Relaxed structures from a DFT study of an N vacancy near the interface of Al2O3 on Al0.25Ga0.75N(0001)

They can include metastable forms and reference structures, such as a clean host or a free molecule. Learned potentials proposed many of the starting structures, and made any amorphous part.

A reaction's end (Al71Ga56H5N74O79, charge +2), relaxed in r2SCAN:
285
Lattice="11.4785 0 0 -0.4415 11.47 0 -0.3357 -0.4538 23.5157" pbc="T T T"
N 3.491 0.892 0.017
N 5.576 3.179 0.049
N 8.719 2.401 0.148
N 2.529 4.001 0.117
N 10.943 4.798 0.102
N 7.838 5.496 0.069
N 0.8 10.093 0.082
N 0.353 1.691 0.191
N 4.709 6.291 0.199
N 6.919 8.593 0.187
N 6.532 0.165 0.315
N 1.734 7.078 0.277
N 10.034 7.841 0.33
N 3.947 9.329 0.251
N 9.107 10.924 0.33
Al 5.176 1.464 0.715
Ga 2.183 2.186 0.702
Ga 10.465 3.016 0.728
Ga 7.343 3.72 0.671
Ga 2.583 10.63 0.713
Ga 4.322 4.465 0.752
Ga 1.214 5.245 0.783
Ga 9.563 5.992 0.791
Ga 6.535 6.761 0.767
Al 3.49 7.571 0.829
Ga 0.347 8.333 0.807
Al 5.667 9.838 0.845
Ga 10.939 11.355 0.76
Al 8.275 0.727 0.867
Ga 8.659 9.092 0.885
N 5.166 1.392 2.672
N 2.148 2.17 2.693
N 10.51 2.971 2.697
N 7.395 3.725 2.684
N 4.31 4.491 2.722
N 6.517 6.799 2.732
N 3.392 7.56 2.727
N 5.656 9.893 2.743
N 2.561 10.672 2.73
N 8.236 0.684 2.756
N 1.233 5.307 2.751
N 9.607 6.013 2.759
N 0.388 8.306 2.805
N 8.72 9.092 2.813
N 10.939 11.381 2.754
Ga 0.809 10.119 3.137
Al 6.496 0.185 3.326
Al 3.444 0.951 3.32
Ga 0.366 1.721 3.329
Ga 8.728 2.48 3.34
Ga 5.636 3.197 3.303
Ga 2.547 3.98 3.323
Ga 7.822 5.499 3.34
Ga 4.752 6.278 3.339
Ga 3.881 9.349 3.328
Ga 10.945 4.748 3.361
Al 1.69 7.035 3.354
Ga 10.045 7.799 3.354
Ga 6.943 8.574 3.39
Ga 9.142 10.89 3.367
N 6.514 0.174 5.233
N 3.397 0.902 5.244
N 0.317 1.729 5.301
N 8.784 2.473 5.308
N 5.641 3.216 5.269
N 2.546 3.97 5.284
N 10.928 4.71 5.332
N 7.8 5.542 5.301
N 4.788 6.317 5.303
N 1.671 7.03 5.262
N 10.023 7.836 5.318
N 6.989 8.56 5.348
N 3.826 9.38 5.286
N 9.176 10.83 5.332
H 0.869 10.226 5.352
Ga 8.257 0.695 5.927
Ga 5.192 1.448 5.903
Al 10.49 2.979 5.949
Ga 7.408 3.731 5.916
Ga 4.323 4.508 5.889
Ga 9.573 5.99 5.922
Al 6.524 6.803 5.907
Ga 3.441 7.572 5.928
Al 8.722 9.081 5.939
Ga 5.649 9.863 5.916
Ga 11.242 0.062 6.021
Ga 2.105 2.202 5.957
Ga 1.228 5.212 5.956
Ga 0.278 8.061 6.016
Al 2.7 10.683 5.964
N 5.156 1.441 7.846
N 4.269 4.493 7.826
N 6.534 6.806 7.792
N 8.752 9.095 7.824
N 2.556 10.603 7.81
N -0.055 -0.055 7.91
N 8.286 0.7 7.878
N 2.057 2.228 7.921
N 10.501 2.9 7.853
N 7.44 3.696 7.865
N 1.251 5.226 7.92
N 9.618 6.012 7.857
N 3.432 7.621 7.866
N 0.346 8.313 7.88
N 5.579 9.874 7.855
Ga 5.629 3.236 8.448
Ga 4.765 6.292 8.424
Ga 6.498 0.191 8.513
Ga 3.397 0.937 8.531
Al 8.747 2.447 8.472
Al 2.578 3.972 8.492
Ga 10.905 4.719 8.521
Ga 7.834 5.519 8.479
Ga 1.699 7.038 8.535
Ga 10.03 7.786 8.536
Ga 6.954 8.611 8.453
Al 3.861 9.367 8.485
Ga 0.808 10.092 8.55
Ga 9.173 10.872 8.525
Al 0.336 1.704 8.566
N 8.779 2.461 10.349
N 4.768 6.279 10.335
N 5.604 3.269 10.375
N 2.654 3.979 10.392
N 7.813 5.534 10.419
N 6.936 8.698 10.377
N 3.852 9.415 10.366
N 6.46 0.205 10.464
N 3.366 0.888 10.481
N 0.304 1.678 10.495
N 10.877 4.694 10.48
N 1.693 7.03 10.483
N 10.062 7.758 10.461
N 0.848 10.043 10.491
N 9.216 10.88 10.45
Ga 7.407 3.712 10.928
Ga 1.236 5.197 10.906
Ga 5.125 1.515 11.045
Al 4.387 4.561 10.998
Ga 6.503 6.86 10.975
Ga 3.499 7.597 10.991
Ga 8.741 9.106 11.023
Al 5.595 9.908 11.003
Ga 8.277 0.684 11.08
Ga 2.085 2.231 11.088
Al 10.456 2.928 11.061
Al 2.553 10.597 11.122
Ga -0.062 -0.185 11.203
Ga 9.539 6.004 11.193
Ga 0.338 8.255 11.166
H 8.314 0.664 12.611
O 4.755 4.769 12.748
O 1.174 4.996 12.726
O 6.604 7.347 12.731
O 5.332 9.909 12.735
O 4.729 2.029 12.849
O 7.34 3.356 12.751
O 3.877 7.476 12.784
O 9.072 8.953 12.831
O 10.407 2.979 12.876
O 2.587 10.778 12.906
O 1.867 2.429 12.992
O 9.007 6.102 13.011
O 0.24 7.871 13.047
O -0.24 10.719 12.987
Al 5.694 3.388 13.635
Al 8.16 7.641 13.575
Al 0.507 3.578 13.687
Al 5.325 8.295 13.711
Al 8.76 2.849 13.764
Al 3.997 6.028 13.813
Al 0.847 6.375 13.798
Al 4.162 10.742 13.844
Al 3.314 2.173 13.997
Al 10.577 9.183 13.971
Al 1.143 11.153 14.195
O 8.694 1.274 14.622
O -0.354 5.335 14.594
O 2.415 6.17 14.662
O 5.554 0.405 14.819
O 4.147 3.552 14.838
Al 9.344 5.697 14.805
O 6.97 8.563 14.762
O 5.11 6.775 14.923
O 4.243 9.307 14.87
O 3.107 0.681 14.988
O 9.618 7.597 14.986
O 0.443 0.798 15.066
O 6.696 2.915 15.086
O 9.037 3.948 15.065
O 0.748 9.64 15.119
O 9.477 10.191 15.125
Al 10.169 0.444 15.27
Al 7.052 1.087 15.444
O 0.875 3.352 15.413
O 7.535 5.855 15.517
Al 8.002 9.55 15.856
Al 6.517 7.233 16.02
Al 7.503 4.141 16.185
Al -0.105 4.743 16.341
Al 4.522 0.758 16.358
Al 2.361 6.359 16.431
O 7.272 11.018 16.424
Al 0.557 1.931 16.56
Al 4.349 3.873 16.584
Al 4.036 9.035 16.561
O 2.523 8.107 16.744
O 10.313 1.286 16.79
O 9.754 5.691 16.821
Al 0.996 9.114 16.776
O 0.739 6.158 16.872
Al 9.657 7.473 16.91
O 6.152 1.351 17.044
O 7.996 8.169 16.986
O 3.813 2.274 17.119
O 5.93 4.436 17.22
O 5.315 7.951 17.228
O 3.266 5.119 17.301
O 10.812 8.782 17.301
O 3.954 10.666 17.303
O -0.203 3.418 17.561
O 8.486 3.708 17.675
Al 7.158 0.302 17.945
O 1.521 1.334 18.003
Al 9.607 2.389 17.959
O 1.572 9.811 18.368
Al 9.078 5.251 18.561
O 8.484 1.114 18.666
Al 3.251 2.233 18.793
O 9.729 7.115 18.87
Al 5.067 7.582 18.946
Al 5.887 4.548 19.038
Al 10.278 9.216 18.968
Al 1.52 -0.081 19.102
O 5.899 10.711 19.096
O 2.104 3.593 19.226
Al 2.92 5.226 19.242
O 8.685 10.021 19.231
Al 4.085 10.574 19.214
O -0.631 10.928 19.182
Al 0.278 3.359 19.34
O 4.646 5.92 19.319
O 3.744 8.733 19.285
O 1.68 6.567 19.36
O 3.396 0.531 19.482
O 10.556 2.063 19.489
O 4.786 3.191 19.52
O 10.636 4.839 19.526
Al 1.944 8.37 19.524
Al 9.847 0.395 19.567
O 7.52 5.129 19.574
Al -0.181 6.579 19.697
Al 7.103 9.604 19.721
O 6.495 8.008 19.81
O 0.114 8.441 19.961
O 1.577 -0.342 21.03
O 6.699 1.975 21.226
O 0.538 3.512 21.228
O 3.029 5.047 21.179
O 3.985 10.535 21.201
O 9.294 0.528 21.299
O 3.407 2.207 21.439
Al 5.217 2.849 21.387
O 5.786 4.667 21.429
O 2.04 8.585 21.356
Al 3.184 0.382 21.527
O 8.918 3.764 21.472
Al 7.579 5.043 21.495
O 10.824 6.297 21.469
O 7.222 9.675 21.5
O 8.013 6.838 21.611
O 4.821 7.555 21.606
O 10.02 9.198 21.645
Al 0.465 9.516 21.61
Al 2.234 3.555 21.737
Al 10.581 4.466 21.678
Al 6.619 7.988 21.744
Al 8.323 2.034 21.755
Al 4.464 5.809 21.836
Al 3.671 8.919 21.884
Al 9.621 7.457 22.007
Al 8.735 10.393 22.014
H 0.012 1.222 22.683
H 6.223 -0.304 22.803
H 1.368 6.643 22.77

A reaction's end (Al71Ga56H5N74O79, charge +2), relaxed in r2SCAN:
285
Lattice="11.4785 0 0 -0.4415 11.47 0 -0.3357 -0.4538 23.5157" pbc="T T T"
N 3.482 0.865 0.043
N 5.573 3.167 0.046
N 8.717 2.39 0.145
N 2.531 3.981 0.114
N 10.941 4.783 0.094
N 7.827 5.483 0.062
N 0.792 10.054 0.08
N 0.355 1.654 0.226
N 4.709 6.282 0.2
N 1.753 7.037 0.23
N 6.909 8.591 0.192
N 6.539 0.156 0.32
N 10.003 7.82 0.292
N 3.927 9.331 0.28
N 9.131 10.917 0.355
Al 5.177 1.451 0.713
Ga 2.184 2.171 0.709
Ga 10.465 2.998 0.717
Ga 7.34 3.709 0.666
Ga 4.322 4.456 0.748
Ga 0.336 8.266 0.701
Ga 1.215 5.22 0.772
Ga 9.552 5.976 0.775
Ga 6.533 6.756 0.764
Al 3.488 7.562 0.829
Ga 2.533 10.609 0.777
Ga 10.976 11.305 0.836
Al 8.285 0.716 0.875
Ga 8.656 9.086 0.879
Al 5.656 9.835 0.857
N 5.189 1.4 2.669
N 2.155 2.171 2.705
N 10.495 2.986 2.687
N 7.395 3.723 2.68
N 4.315 4.495 2.721
N 1.237 5.276 2.741
N 9.592 5.998 2.744
N 6.52 6.802 2.731
N 3.392 7.562 2.727
N 0.344 8.108 2.683
N 8.245 0.681 2.762
H 0.577 9.091 2.757
N 8.72 9.098 2.809
N 5.646 9.896 2.753
N 2.517 10.688 2.795
N 10.974 11.379 2.815
Al 6.506 0.185 3.332
Al 3.484 0.979 3.317
Ga 0.349 1.774 3.324
Ga 8.723 2.48 3.343
Ga 5.644 3.206 3.304
Ga 2.558 3.975 3.329
Ga 7.817 5.494 3.339
Ga 4.758 6.283 3.339
Al 1.716 6.983 3.347
Ga 10.004 7.775 3.342
Ga 3.862 9.361 3.342
Ga 10.94 4.754 3.357
Ga 6.94 8.579 3.39
Ga 9.157 10.894 3.384
Ga 0.909 10.616 3.886
N 6.521 0.184 5.239
N 3.416 0.928 5.248
N 1.678 7.041 5.249
N 0.321 1.756 5.304
N 8.787 2.484 5.308
N 5.651 3.231 5.269
N 2.552 3.986 5.288
N 10.93 4.721 5.327
N 7.807 5.551 5.3
N 4.795 6.325 5.302
N 10.027 7.845 5.301
N 6.999 8.566 5.347
N 3.851 9.385 5.299
N 9.168 10.844 5.344
Ga 8.269 0.705 5.933
Ga 5.215 1.467 5.912
Ga 7.417 3.744 5.919
Ga 4.329 4.519 5.893
Ga 9.583 6.004 5.921
Al 6.531 6.811 5.908
Ga 3.447 7.58 5.928
Al 8.73 9.091 5.936
Ga 5.67 9.87 5.921
Ga 11.282 0.037 5.999
Ga 2.108 2.221 5.962
Al 10.491 2.99 5.954
Ga 1.227 5.228 5.956
Ga 0.295 8.125 5.973
Al 2.752 10.705 5.982
N 4.276 4.503 7.828
N 6.539 6.814 7.792
N 8.759 9.102 7.821
N 2.568 10.615 7.816
N -0.045 -0.046 7.901
N 8.292 0.711 7.883
N 5.165 1.451 7.852
N 2.064 2.239 7.923
N 10.504 2.911 7.856
N 7.446 3.706 7.867
N 1.256 5.237 7.918
N 9.624 6.022 7.854
N 3.438 7.629 7.866
N 0.355 8.329 7.856
N 5.589 9.883 7.859
Ga 4.771 6.301 8.426
Ga 6.507 0.199 8.519
Ga 3.404 0.951 8.537
Al 8.752 2.456 8.476
Ga 5.636 3.247 8.453
Al 2.583 3.983 8.493
Ga 10.91 4.729 8.521
Ga 7.841 5.529 8.479
Ga 1.7 7.052 8.525
Ga 10.043 7.798 8.526
Ga 6.964 8.618 8.454
Al 3.871 9.372 8.488
Ga 0.813 10.102 8.545
Ga 9.184 10.882 8.517
Al 0.34 1.711 8.561
N 4.773 6.286 10.336
N 8.783 2.47 10.352
N 5.609 3.276 10.378
N 2.658 3.988 10.392
N 7.819 5.542 10.419
N 6.944 8.704 10.378
N 3.859 9.421 10.368
N 9.223 10.887 10.445
N 6.465 0.211 10.468
N 3.372 0.896 10.484
N 0.309 1.685 10.492
N 10.882 4.702 10.479
N 1.696 7.039 10.476
N 10.07 7.766 10.453
N 0.855 10.05 10.487
Ga 7.412 3.72 10.931
Ga 1.241 5.207 10.905
Ga 5.131 1.522 11.049
Al 4.39 4.569 10.999
Ga 6.508 6.867 10.975
Ga 3.502 7.603 10.991
Ga 8.75 9.113 11.019
Al 5.602 9.913 11.007
Ga 8.285 0.69 11.079
Ga 2.088 2.239 11.088
Al 10.462 2.935 11.06
Al 2.558 10.604 11.122
Ga -0.056 -0.179 11.2
Ga 9.545 6.013 11.191
Ga 0.344 8.262 11.164
H 8.325 0.665 12.609
O 1.176 5.001 12.725
O 6.605 7.35 12.731
O 5.334 9.911 12.738
O 7.342 3.36 12.754
O 4.756 4.772 12.75
O 3.875 7.478 12.784
O 9.076 8.955 12.828
O 4.732 2.032 12.851
O 10.41 2.982 12.875
O 2.59 10.78 12.906
O 1.87 2.434 12.992
O 9.009 6.105 13.008
O 0.242 7.874 13.045
O -0.237 10.721 12.985
Al 5.696 3.392 13.637
Al 8.162 7.645 13.574
Al 0.51 3.582 13.687
Al 5.326 8.296 13.712
Al 8.763 2.849 13.763
Al 3.996 6.031 13.814
Al 0.848 6.378 13.799
Al 4.163 10.742 13.846
Al 3.316 2.175 13.998
Al 10.578 9.186 13.969
Al 1.144 11.154 14.195
O 8.694 1.275 14.624
O -0.353 5.338 14.594
O 2.414 6.171 14.665
O 5.553 0.405 14.82
O 4.146 3.553 14.84
Al 9.343 5.697 14.802
O 6.971 8.564 14.762
O 5.11 6.777 14.923
O 4.242 9.307 14.872
O 3.106 0.681 14.988
O 9.616 7.596 14.985
O 0.442 0.798 15.066
O 6.695 2.915 15.088
O 9.038 3.948 15.064
O 0.746 9.641 15.119
O 9.476 10.191 15.124
Al 10.168 0.444 15.27
Al 7.052 1.088 15.446
O 0.874 3.352 15.412
O 7.533 5.853 15.518
Al 8.001 9.55 15.859
Al 6.517 7.232 16.02
Al 7.503 4.141 16.185
Al -0.108 4.741 16.341
Al 4.521 0.756 16.359
Al 2.359 6.357 16.434
O 7.271 11.018 16.427
Al 0.556 1.929 16.56
Al 4.347 3.87 16.586
Al 4.034 9.033 16.563
O 2.519 8.105 16.744
O 10.313 1.281 16.792
O 9.752 5.689 16.821
Al 0.993 9.114 16.776
O 0.737 6.153 16.878
Al 9.654 7.471 16.91
O 6.15 1.351 17.045
O 7.993 8.166 16.985
O 3.81 2.27 17.118
O 5.927 4.433 17.223
O 5.314 7.948 17.229
O 3.265 5.116 17.305
O 10.808 8.779 17.302
O 3.955 10.665 17.305
O -0.204 3.413 17.56
O 8.486 3.703 17.672
Al 7.155 0.301 17.948
O 1.519 1.331 18.004
Al 9.605 2.384 17.96
O 1.567 9.809 18.368
Al 9.074 5.246 18.559
O 8.481 1.112 18.67
Al 3.245 2.223 18.791
O 9.723 7.11 18.872
Al 5.062 7.584 18.946
Al 5.88 4.543 19.04
Al 10.274 9.214 18.97
Al 1.519 -0.085 19.105
O 5.895 10.717 19.106
O 2.103 3.587 19.229
Al 2.918 5.22 19.245
O 8.679 10.019 19.224
Al 4.082 10.571 19.217
O -0.633 10.924 19.186
Al 0.277 3.352 19.339
O 4.643 5.921 19.326
O 3.739 8.733 19.278
O 1.68 6.562 19.363
O 3.39 0.523 19.484
O 10.554 2.058 19.489
O 4.777 3.185 19.521
O 10.633 4.831 19.523
Al 1.943 8.366 19.525
Al 9.844 0.389 19.57
O 7.514 5.122 19.57
Al -0.182 6.574 19.691
Al 7.101 9.615 19.737
O 6.479 8.024 19.822
O 0.112 8.434 19.957
O 1.571 -0.348 21.037
O 6.695 1.969 21.224
O 0.536 3.506 21.227
O 3.024 5.037 21.182
O 3.98 10.529 21.212
O 9.296 0.523 21.304
O 3.404 2.189 21.448
Al 5.212 2.838 21.386
O 5.777 4.659 21.425
O 2.035 8.58 21.357
Al 3.176 0.367 21.545
O 8.911 3.757 21.468
Al 7.567 5.034 21.49
O 10.809 6.291 21.46
O 7.235 9.675 21.516
O 7.984 6.83 21.598
O 4.804 7.559 21.621
O 10.015 9.191 21.635
Al 0.46 9.509 21.611
Al 2.231 3.54 21.735
Al 10.575 4.458 21.669
Al 6.604 7.993 21.749
Al 8.319 2.026 21.753
Al 4.459 5.805 21.834
Al 3.654 8.922 21.911
Al 9.592 7.45 21.973
Al 8.75 10.395 22.037
H 0.012 1.156 22.719
H 1.432 6.571 22.723
H 6.233 -0.317 22.809

A reaction's end (Al71Ga56H5N74O79, charge +2), relaxed in HSE06:
285
Lattice="11.4785 0 0 -0.4415 11.47 0 -0.3357 -0.4538 23.5157" pbc="T T T"
N 3.49 0.892 0.018
N 5.574 3.18 0.058
N 2.528 4 0.115
N 10.944 4.797 0.108
N 7.836 5.496 0.076
N 0.8 10.093 0.09
N 0.353 1.691 0.201
N 8.719 2.401 0.156
N 4.708 6.291 0.204
N 6.918 8.593 0.191
N 6.53 0.165 0.322
N 1.734 7.078 0.283
N 10.033 7.842 0.332
N 3.946 9.33 0.251
N 9.107 10.925 0.33
Al 5.174 1.465 0.718
Ga 2.184 2.186 0.705
Ga 10.466 3.016 0.735
Ga 7.341 3.72 0.675
Ga 2.584 10.631 0.714
Ga 4.319 4.466 0.754
Ga 1.216 5.246 0.785
Ga 9.562 5.993 0.792
Ga 6.533 6.763 0.769
Al 3.489 7.572 0.833
Ga 0.346 8.331 0.809
Al 5.665 9.837 0.849
Ga 10.937 11.356 0.764
Al 8.274 0.726 0.871
Ga 8.658 9.094 0.885
N 5.164 1.393 2.675
N 2.147 2.171 2.697
N 10.51 2.972 2.703
N 7.394 3.725 2.688
N 4.309 4.492 2.725
N 6.516 6.8 2.735
N 3.393 7.562 2.731
N 5.654 9.891 2.746
N 2.56 10.672 2.731
N 8.237 0.683 2.76
N 1.233 5.305 2.753
N 9.607 6.014 2.761
N 0.387 8.307 2.807
N 8.72 9.093 2.814
N 10.939 11.38 2.759
Ga 0.809 10.118 3.132
Al 6.495 0.185 3.324
Al 3.443 0.95 3.322
Ga 0.365 1.72 3.331
Ga 8.727 2.481 3.341
Ga 5.635 3.198 3.304
Ga 2.548 3.98 3.327
Ga 7.821 5.5 3.34
Ga 4.751 6.279 3.34
Ga 3.879 9.352 3.329
Ga 10.944 4.75 3.363
Al 1.689 7.034 3.354
Ga 10.044 7.8 3.355
Ga 6.944 8.574 3.391
Ga 9.141 10.888 3.369
N 6.512 0.175 5.233
N 3.394 0.902 5.246
N 0.316 1.73 5.303
N 8.782 2.475 5.309
N 5.64 3.217 5.269
N 2.545 3.969 5.287
N 10.927 4.715 5.332
N 7.8 5.543 5.302
N 4.787 6.318 5.304
N 1.67 7.032 5.264
N 10.025 7.839 5.319
N 6.99 8.562 5.348
N 3.828 9.38 5.287
N 9.174 10.832 5.334
H 0.881 10.199 5.357
Ga 8.254 0.696 5.925
Ga 5.19 1.449 5.9
Al 10.488 2.984 5.947
Ga 7.406 3.734 5.915
Ga 4.322 4.508 5.89
Ga 9.572 5.994 5.922
Al 6.524 6.804 5.907
Ga 3.441 7.574 5.927
Al 8.722 9.082 5.94
Ga 5.65 9.864 5.914
Ga 11.225 0.077 6.032
Ga 2.102 2.203 5.959
Ga 1.228 5.213 5.955
Ga 0.281 8.068 6.013
Al 2.706 10.684 5.965
N 5.154 1.443 7.844
N 4.268 4.495 7.826
N 6.533 6.807 7.792
N 8.752 9.098 7.825
N 2.555 10.606 7.809
N -0.056 -0.052 7.913
N 8.284 0.702 7.876
N 2.056 2.23 7.921
N 10.5 2.903 7.851
N 7.437 3.699 7.863
N 1.25 5.229 7.92
N 9.618 6.014 7.857
N 3.431 7.622 7.866
N 0.347 8.316 7.878
N 5.579 9.877 7.852
Ga 5.626 3.237 8.445
Ga 4.764 6.293 8.423
Ga 6.953 8.613 8.448
Ga 6.495 0.193 8.511
Ga 3.397 0.938 8.529
Al 8.746 2.45 8.466
Al 2.576 3.974 8.491
Ga 10.904 4.72 8.519
Ga 7.835 5.52 8.476
Ga 1.698 7.041 8.534
Ga 10.031 7.788 8.534
Al 3.862 9.369 8.481
Ga 0.809 10.094 8.548
Ga 9.171 10.876 8.527
Al 0.334 1.708 8.568
N 8.777 2.468 10.341
N 4.769 6.279 10.335
N 5.603 3.27 10.372
N 2.652 3.981 10.391
N 7.812 5.537 10.416
N 6.937 8.701 10.372
N 3.851 9.416 10.362
N 6.459 0.208 10.46
N 3.364 0.892 10.478
N 0.303 1.681 10.497
N 10.876 4.699 10.476
N 1.694 7.031 10.482
N 10.062 7.761 10.458
N 0.848 10.043 10.489
N 9.216 10.883 10.451
Ga 7.404 3.715 10.925
Ga 1.234 5.199 10.906
Ga 5.123 1.516 11.04
Al 4.386 4.561 10.997
Ga 6.504 6.865 10.973
Ga 3.5 7.598 10.985
Ga 8.742 9.108 11.021
Al 5.593 9.911 10.998
Ga 8.278 0.692 11.069
Ga 2.084 2.234 11.088
Al 10.454 2.933 11.056
Al 2.553 10.601 11.119
Ga -0.06 -0.184 11.201
Ga 9.536 6.008 11.189
Ga 0.339 8.254 11.165
H 8.318 0.693 12.605
O 7.334 3.357 12.746
O 1.162 4.995 12.724
O 6.611 7.359 12.725
O 5.327 9.914 12.729
O 4.731 2.026 12.842
O 4.746 4.764 12.752
O 3.887 7.481 12.775
O 9.081 8.954 12.828
O 10.401 2.981 12.871
O 2.589 10.782 12.903
O 1.873 2.433 12.992
O 9.008 6.109 13.009
O 0.244 7.869 13.047
O -0.233 10.72 12.986
Al 5.692 3.38 13.635
Al 8.167 7.646 13.573
Al 0.5 3.578 13.684
Al 5.332 8.301 13.705
Al 8.75 2.85 13.763
Al 4.006 6.041 13.804
Al 0.846 6.372 13.799
Al 4.16 10.743 13.843
Al 3.321 2.162 13.992
Al 10.583 9.187 13.967
Al 1.142 11.148 14.198
O 8.699 1.274 14.62
O -0.357 5.338 14.592
O 2.423 6.168 14.652
O 5.554 0.406 14.815
O 4.159 3.525 14.845
Al 9.341 5.701 14.803
O 6.978 8.565 14.758
O 5.117 6.786 14.915
O 4.25 9.311 14.868
O 3.112 0.672 14.983
O 9.611 7.598 14.987
O 0.449 0.792 15.075
O 6.709 2.911 15.079
O 9.032 3.954 15.058
O 0.746 9.635 15.121
O 9.485 10.194 15.12
Al 10.173 0.446 15.27
Al 7.056 1.082 15.438
O 0.853 3.348 15.409
O 7.534 5.857 15.53
Al 8.015 9.546 15.847
Al 6.521 7.241 16.013
Al 7.508 4.141 16.184
Al -0.109 4.742 16.336
Al 4.529 0.751 16.356
Al 2.367 6.35 16.422
O 7.282 11.015 16.413
Al 0.554 1.931 16.564
Al 4.354 3.857 16.589
Al 4.038 9.03 16.556
O 2.525 8.101 16.736
O 10.316 1.292 16.786
O 9.757 5.688 16.82
Al 0.994 9.099 16.773
O 0.746 6.153 16.854
Al 9.653 7.469 16.911
O 6.159 1.338 17.035
O 7.997 8.174 16.982
O 3.818 2.26 17.128
O 5.932 4.42 17.224
O 5.316 7.948 17.227
O 3.269 5.108 17.297
O 10.811 8.774 17.304
O 3.957 10.66 17.303
O -0.199 3.419 17.565
O 8.492 3.708 17.674
Al 7.166 0.29 17.933
O 1.519 1.337 18.012
Al 9.611 2.388 17.959
O 1.565 9.802 18.364
Al 9.081 5.245 18.563
O 8.49 1.104 18.657
Al 3.247 2.228 18.798
O 9.729 7.104 18.867
Al 5.065 7.584 18.945
Al 5.886 4.547 19.039
Al 10.284 9.219 18.968
Al 1.522 -0.087 19.101
O 5.903 10.706 19.09
O 2.105 3.591 19.235
Al 2.922 5.223 19.242
O 8.691 10.016 19.247
Al 4.086 10.569 19.21
O -0.631 10.93 19.184
Al 0.277 3.357 19.342
O 4.646 5.921 19.313
O 3.74 8.731 19.284
O 1.675 6.565 19.358
O 3.394 0.524 19.481
O 10.551 2.065 19.489
O 4.783 3.194 19.525
O 10.636 4.835 19.53
Al 1.94 8.367 19.526
Al 9.846 0.395 19.57
O 7.52 5.12 19.578
Al -0.186 6.575 19.699
Al 7.105 9.605 19.728
O 6.487 8.015 19.817
O 0.109 8.437 19.965
O 1.579 -0.349 21.029
O 6.7 1.991 21.236
O 0.539 3.514 21.229
O 3.033 5.046 21.179
O 3.983 10.531 21.198
O 9.288 0.53 21.3
O 3.407 2.202 21.438
Al 5.215 2.854 21.389
O 5.784 4.671 21.434
O 2.037 8.583 21.356
Al 3.184 0.377 21.526
O 8.918 3.765 21.483
Al 7.577 5.04 21.5
O 10.815 6.294 21.469
O 7.224 9.672 21.505
O 8.008 6.838 21.615
O 4.818 7.554 21.611
Al 0.465 9.515 21.613
Al 2.236 3.554 21.732
Al 10.581 4.465 21.682
Al 6.616 7.988 21.748
O 10.023 9.197 21.654
Al 8.32 2.037 21.765
Al 4.463 5.808 21.842
Al 3.667 8.918 21.883
Al 9.617 7.457 22.009
Al 8.735 10.393 22.013
H 0.011 1.224 22.696
H 6.221 -0.306 22.812
H 1.373 6.645 22.778
